Relaxed point defects in AlAgZn6Te2S6 (Cm)

Each is one defect in a periodic cell, named by the atoms that it adds and removes. Nearby atoms may have rearranged, and its site needn't be the most stable one. Unless it was free, the lattice is the bulk crystal's, which may come from another functional.

Al in place of one Te atom (Ag3Al4S18Te5Zn18, charge +1), relaxed in r2SCAN:
48
Lattice="-6.4563 -3.9996 -6.7874 6.5001 -3.9996 -6.8285 -0.0219 -7.9992 6.8079" pbc="T T T"
S -0.634 -8.005 -11.389
S 2.556 -6.064 -10.267
Zn 0.208 -9.894 -10.161
Zn 0.221 -6.134 -10.215
S -0.772 -6.328 -8.065
S -0.755 -9.833 -8.021
Zn 2.981 -5.96 -8.009
Zn -3.136 -5.927 -7.879
Ag -0.262 -12.087 -7.065
Al 0.011 -8.075 -6.82
S 2.338 -8.046 -6.831
Al 6.459 -4.07 -6.818
Te -4.036 -8.017 -6.737
Al 2.272 -4.27 -6.374
S -0.674 -8.011 -4.597
Zn -3.271 -4.008 -4.581
Te -0.616 -3.997 -4.551
Zn 3.077 -8.019 -4.517
Zn -3.401 -11.953 -4.425
Te -0.842 -12.01 -4.409
Zn 3.402 -12.028 -4.393
Te 5.64 -8.008 -4.422
Zn 3.395 -3.599 -4.417
Zn -3.122 -7.996 -4.344
S 2.488 -6.025 -3.45
S 2.475 -10.034 -3.357
Zn 0.124 -9.886 -3.359
S -3.926 -5.936 -3.399
S -4.004 -9.98 -3.328
Zn 0.183 -6.16 -3.319
Zn 3.41 -9.585 -1.323
Zn 3.345 -5.968 -1.301
S 5.603 -10.308 -1.211
Zn -3.164 -10.052 -1.161
S -0.736 -9.839 -1.173
S -0.785 -6.25 -1.208
Zn -3.152 -5.946 -1.196
S -0.988 -1.758 -1.177
Ag -0.109 -12.119 -0.426
Ag -0.305 -3.975 -0.268
S -4.15 -11.987 0.002
Al -0.007 -8.017 -0.015
S 2.345 -8.014 0.009
Te -4.036 -7.994 0.062
S -0.677 -7.999 2.209
Zn 0.114 -6.114 3.466
Zn 0.077 -9.848 3.556
S 2.413 -9.818 3.595

Al in place of one Te atom (Ag3Al4S18Te5Zn18, charge +3), loosely relaxed in r2SCAN:
48
Lattice="-6.4563 -3.9996 -6.7874 6.5001 -3.9996 -6.8285 -0.0219 -7.9992 6.8079" pbc="T T T"
S -0.593 -7.992 -11.407
Zn 0.216 -9.881 -10.16
S 2.585 -6.031 -10.21
Zn 0.201 -6.09 -10.133
S -0.761 -9.782 -8.047
S -0.785 -6.225 -7.994
Zn 3.237 -6.044 -7.962
Zn -3.103 -5.861 -8.018
Ag -0.311 -12.049 -7.093
Te -4.025 -7.998 -6.891
Al 0 -8.021 -6.862
S 2.336 -7.993 -6.851
Te 2.34 -4.009 -6.677
S -0.786 -8.037 -4.667
Zn 3.019 -8.048 -4.562
Zn -3.753 -3.947 -4.611
Zn -3.408 -11.96 -4.55
Te -0.863 -12.036 -4.433
Zn 3.269 -11.956 -4.414
Zn 3.453 -3.985 -4.407
Zn -3.25 -8.013 -4.343
Te 5.571 -7.976 -4.343
S -4.052 -10.012 -3.4
S 2.423 -9.978 -3.377
Zn 0.103 -6.397 -3.388
S 2.444 -5.998 -3.362
S -3.902 -5.916 -3.441
Zn 0.096 -9.956 -3.335
Al 0.669 -4.062 -2.515
S 5.586 -10.276 -1.24
Zn -3.189 -9.976 -1.233
Zn 3.222 -9.984 -1.179
S -0.843 -9.742 -1.194
S -0.837 -6.205 -1.237
Zn 3.371 -6.155 -1.188
Zn -3.247 -5.914 -1.183
S -0.854 -1.789 -1.209
Ag -0.336 -11.974 -0.384
S -4.14 -11.968 -0.081
Al 6.435 -11.99 -0.059
Ag -0.311 -4 -0.094
Te -4.097 -7.973 0.024
Al -0.013 -7.997 -0.03
S 2.317 -8 -0.04
S -0.746 -8.013 2.172
S 2.451 -9.976 3.42
Zn 0.091 -9.715 3.436
Zn 0.07 -6.114 3.487

Al in place of one Te atom (Ag3Al4S18Te5Zn18, charge -1), loosely relaxed in r2SCAN:
48
Lattice="-6.4563 -3.9996 -6.7874 6.5001 -3.9996 -6.8285 -0.0219 -7.9992 6.8079" pbc="T T T"
S -0.428 -8.066 -11.333
Zn 0.264 -6.135 -10.179
S 2.6 -6.088 -10.246
Zn 0.249 -9.934 -10.1
S -0.753 -9.84 -7.965
S -0.64 -6.157 -7.983
Zn -3.011 -5.886 -7.986
Zn 3.044 -5.996 -7.915
Ag -0.355 -12.245 -7.069
S 2.311 -8.067 -6.839
Al -0.013 -8.023 -6.83
Te -3.939 -7.945 -6.761
Al -6.381 -4.141 -6.781
Te -0.626 -3.976 -4.713
S -0.709 -7.968 -4.605
Zn -3.229 -4 -4.601
Zn -3.464 -11.993 -4.473
Zn 3.046 -7.941 -4.533
Zn 3.454 -3.867 -4.509
Te -0.898 -12.028 -4.388
Zn 3.286 -11.993 -4.332
Zn -3.165 -8.023 -4.33
Te 5.615 -8.047 -4.312
Zn 0.066 -9.863 -3.438
S 2.393 -9.915 -3.446
Zn 0.144 -6.054 -3.383
S -3.906 -5.957 -3.398
S 2.476 -5.983 -3.392
S -4.088 -10.017 -3.318
Zn 0.164 -1.959 -3.281
Zn -3.17 -10.051 -1.173
S -0.811 -9.706 -1.216
S -0.875 -6.141 -1.249
Zn -3.233 -5.958 -1.175
Zn 3.32 -6.01 -1.246
S -0.732 -1.889 -1.176
S 5.434 -10.506 -1.091
Zn 2.26 -9.897 -1.079
Ag 0.531 -11.87 -0.505
Ag -0.2 -4.048 -0.093
S -4.052 -12 -0.048
Al 3.076 -11.9 -0.024
Al -0.158 -7.88 0.009
S 2.157 -7.802 0.027
Te -4.11 -8.027 0.067
S -0.778 -8.017 2.244
S 2.486 -9.94 3.489
Zn -0.03 -6.201 3.639

Al in place of one Te atom (Ag3Al4S18Te5Zn18, charge -3), loosely relaxed in r2SCAN:
48
Lattice="-6.4563 -3.9996 -6.7874 6.5001 -3.9996 -6.8285 -0.0219 -7.9992 6.8079" pbc="T T T"
S -0.611 -8.001 -11.311
S 2.578 -6.054 -10.251
Zn 0.192 -9.853 -10.158
Zn 0.255 -6.179 -10.156
S -0.718 -9.809 -7.97
S -0.64 -6.213 -7.978
Zn 3.273 -5.894 -7.993
Zn -2.975 -5.813 -7.941
Ag -0.232 -12.088 -6.996
S 2.382 -8.094 -6.832
Al 0.074 -8.021 -6.829
Te -3.918 -7.946 -6.782
Al 2.488 -4.104 -6.616
S -0.629 -7.996 -4.603
Zn -3.284 -3.98 -4.624
Zn -3.372 -12.001 -4.482
Zn 3.115 -8.025 -4.53
Te -0.805 -12.022 -4.352
Zn 3.344 -12.006 -4.366
Zn -3.107 -7.974 -4.361
Te 5.689 -8 -4.427
Te -0.723 -3.982 -4.436
Zn 3.363 -3.972 -4.436
S -3.913 -9.984 -3.364
S 2.511 -9.983 -3.405
Zn 0.2 -9.886 -3.367
S -3.939 -5.953 -3.379
Zn 0.211 -6.096 -3.337
S 2.52 -6.128 -3.285
S 5.681 -10.205 -1.312
S -0.768 -1.79 -1.275
S -0.725 -9.7 -1.23
S -0.77 -6.188 -1.199
Zn -3.151 -5.951 -1.18
Zn 3.123 -10.174 -1.081
Zn -3.072 -10.136 -1.148
Zn 3.344 -6.098 -1.133
Ag 0.104 -11.887 -0.295
Ag -0.2 -3.946 -0.232
S -3.851 -11.986 -0.059
Al 4.945 -11.991 -0.059
Te -3.988 -8.042 0.034
Al 0.024 -7.95 -0.006
S 2.33 -7.944 0.039
S -0.665 -7.986 2.2
Zn 0.233 -9.869 3.5
S 2.55 -9.921 3.499
Zn 0.196 -6.12 3.481

Al in place of one Te atom (Ag3Al4S18Te5Zn18, charge +2, atomic moments summing to 0.6 μB), loosely relaxed in r2SCAN:
48
Lattice="-6.4563 -3.9996 -6.7874 6.5001 -3.9996 -6.8285 -0.0219 -7.9992 6.8079" pbc="T T T"
S -0.519 -7.933 -11.403
Zn 0.125 -9.931 -10.293
S 2.606 -6.012 -10.191
Zn 0.219 -6.025 -10.022
S -0.72 -9.771 -8.133
Zn -3.015 -5.834 -7.989
Zn 3.23 -5.943 -7.927
S -0.68 -6.033 -7.801
Ag -0.183 -11.991 -7.071
Al 0.013 -15.904 -6.866
Al -0.057 -8.01 -6.874
Te -4.04 -7.915 -6.861
S 2.304 -7.923 -6.841
Ag -0.177 -4.522 -5.535
S -0.85 -8.292 -4.707
Te 5.602 -8.024 -4.614
Zn -3.698 -3.936 -4.609
Zn -3.383 -11.958 -4.534
Zn -3.296 -8.271 -4.47
Zn 3.008 -7.932 -4.533
Te -0.819 -12.029 -4.432
Zn 3.394 -11.945 -4.393
Zn 3.545 -3.891 -4.444
Zn -1.384 -6.15 -4.002
S 2.477 -9.924 -3.396
S -3.861 -5.951 -3.449
S 2.497 -5.824 -3.382
S -4.095 -10.074 -3.314
Zn 0.257 -1.973 -3.263
Zn 0.144 -9.99 -3.222
Al 0.498 -4.699 -2.996
S -0.806 -6.226 -1.486
S 5.589 -10.177 -1.245
Zn -3.038 -9.94 -1.214
Zn 3.211 -9.858 -1.185
Zn 3.387 -5.998 -1.228
S -0.886 -1.663 -1.21
S -0.702 -9.915 -1.066
Zn -3.231 -5.801 -1.142
Ag -0.267 -3.983 -0.47
S -4.11 -11.911 -0.077
Al 0.012 -8.022 -0.098
S 2.356 -7.891 -0.065
Te -3.972 -7.925 0.032
Te 2.266 -11.892 0.128
S -0.658 -8.113 2.171
S 2.575 -9.932 3.433
Zn -0.005 -6.157 3.424

Al in place of one Te atom (Ag3Al4S18Te5Zn18, charge -2, atomic moments summing to 0.5 μB), loosely relaxed in r2SCAN:
48
Lattice="-6.4563 -3.9996 -6.7874 6.5001 -3.9996 -6.8285 -0.0219 -7.9992 6.8079" pbc="T T T"
S -0.564 -8.028 -11.295
S 2.603 -6.071 -10.268
Zn 0.286 -6.142 -10.2
Zn 0.252 -9.882 -10.125
S -0.685 -9.829 -7.957
S -0.611 -6.222 -8.013
Zn 3.228 -5.963 -7.981
Zn -2.963 -5.826 -7.959
Ag -0.234 -12.142 -6.984
S 2.396 -8.082 -6.836
Al 0.081 -8.024 -6.828
Te -3.909 -7.943 -6.791
Al 2.506 -4.057 -6.696
Al 5.062 -4.106 -6.734
Zn -3.234 -3.975 -4.684
S -0.646 -7.976 -4.61
Zn -3.396 -11.982 -4.485
Zn 3.138 -8.012 -4.538
Te -0.644 -3.976 -4.479
Zn 3.422 -3.934 -4.462
Zn 3.343 -12.009 -4.372
Zn -3.141 -8 -4.356
Te 5.706 -8.017 -4.366
Te -0.825 -12 -4.345
S 2.493 -9.966 -3.429
Zn 0.185 -9.849 -3.394
S 2.546 -6.064 -3.356
S -3.894 -5.934 -3.403
S -3.978 -10 -3.336
Zn 0.226 -6.108 -3.343
S 5.475 -10.262 -1.211
Zn -3.057 -10.127 -1.156
S -0.706 -9.693 -1.227
S -0.767 -6.178 -1.208
Zn -3.147 -5.958 -1.19
Zn 3.385 -6.047 -1.193
S -0.809 -1.857 -1.23
Zn 2.979 -10.022 -1.089
Ag 0.058 -11.916 -0.331
Ag -0.166 -3.989 -0.156
S -3.845 -11.99 -0.094
Te -4.003 -8.043 0.027
Al 0.011 -7.93 0.006
S 2.323 -7.881 0.012
S -0.672 -7.987 2.231
Zn 0.224 -9.859 3.532
S 2.545 -9.932 3.478
Zn 0.116 -6.151 3.596

Al in place of one Ag atom (Ag2Al4S18Te6Zn18, charge +2), relaxed in r2SCAN:
48
Lattice="-6.4563 -3.9996 -6.7874 6.5001 -3.9996 -6.8285 -0.0219 -7.9992 6.8079" pbc="T T T"
S -0.647 -8.01 -11.399
Zn 0.156 -6.104 -10.15
S 2.501 -6.025 -10.188
Zn 0.165 -9.849 -10.129
S -0.809 -9.817 -8.004
S -0.801 -6.218 -8.007
Zn 3.243 -6.077 -8
Zn -3.128 -5.85 -8.036
Ag -0.252 -12.099 -7.062
S 2.311 -7.998 -6.855
Te -3.948 -7.997 -6.779
Al -0.047 -8.004 -6.831
Te 2.475 -3.996 -6.775
S -0.707 -7.98 -4.586
Zn 3.014 -8.012 -4.577
Zn -3.376 -11.997 -4.494
Te 5.629 -8.018 -4.477
Zn -3.412 -3.994 -4.504
Te -0.865 -3.997 -4.464
Te -0.832 -11.985 -4.404
Zn 3.318 -12.001 -4.36
Zn 3.346 -4.007 -4.376
Zn -3.141 -7.993 -4.272
S -3.983 -10.013 -3.362
S 2.507 -9.955 -3.386
Zn 0.15 -6.071 -3.405
S -4.004 -5.973 -3.359
S 2.488 -6.044 -3.397
Zn 0.163 -9.876 -3.345
S 5.683 -10.345 -1.266
Zn -3.164 -10.04 -1.173
Zn 3.315 -9.939 -1.201
S -0.797 -9.64 -1.228
Zn 3.299 -6.158 -1.227
Zn -3.249 -5.911 -1.161
S -0.743 -5.982 -1.082
S -0.747 -2.019 -1.077
Ag -0.265 -11.929 -0.309
Al -0.061 -4 -0.113
S -4.132 -12.006 -0.016
Al 0.01 -7.959 0.036
S 2.343 -7.996 -0.015
Al 0.015 -0.049 0.018
Te -4.03 -7.989 0.061
S -0.696 -8.032 2.246
S 2.459 -9.982 3.412
Zn 0.139 -9.95 3.438
Zn 0.165 -6.192 3.462

Al in place of one Zn atom (Ag3Al4S18Te6Zn17, charge +1), loosely relaxed in r2SCAN:
48
Lattice="-6.4563 -3.9996 -6.7874 6.5001 -3.9996 -6.8285 -0.0219 -7.9992 6.8079" pbc="T T T"
S -0.636 -8.005 -11.413
Zn 0.15 -6.108 -10.153
S 2.494 -6.02 -10.183
Zn 0.185 -9.893 -10.147
S -0.763 -9.773 -8.015
S -0.795 -6.224 -8.013
Zn 3.274 -6.085 -7.999
Zn -3.158 -5.946 -7.948
Ag -0.242 -11.996 -7.018
Al -0.004 -8 -6.828
S 2.356 -8.001 -6.845
Te 2.498 -3.998 -6.764
Te -4.014 -8.015 -6.735
S -0.659 -7.988 -4.591
Zn -3.411 -11.958 -4.528
Zn 3.072 -8.013 -4.534
Zn -3.419 -3.987 -4.492
Te -0.868 -11.995 -4.389
Te 5.625 -7.994 -4.439
Zn 3.365 -4.067 -4.379
Te -0.829 -3.997 -4.37
Zn 3.287 -11.991 -4.347
Zn -3.11 -7.99 -4.337
S -3.982 -10.007 -3.351
S 2.477 -9.972 -3.37
S -3.975 -5.968 -3.357
S 2.493 -6.035 -3.372
Zn 0.134 -9.883 -3.33
Zn 0.172 -6.145 -3.305
S -0.768 -1.745 -1.264
S 5.69 -10.215 -1.226
Zn -3.159 -10.05 -1.17
Zn 3.324 -9.925 -1.197
S -0.789 -9.792 -1.184
S -0.786 -6.24 -1.183
Zn 3.333 -6.061 -1.196
Zn -3.156 -5.931 -1.168
Ag -0.232 -12.021 -0.218
Ag -0.272 -3.989 -0.249
Al -6.466 -11.963 0.004
S -4.122 -11.995 -0.002
Al 0.007 -8.025 -0.03
S 2.344 -8.003 -0.04
Te -4.021 -7.994 0.072
S -0.652 -8.046 2.258
S 2.389 -9.963 3.425
Al 0.109 -9.881 3.462
Zn 0.153 -6.063 3.492
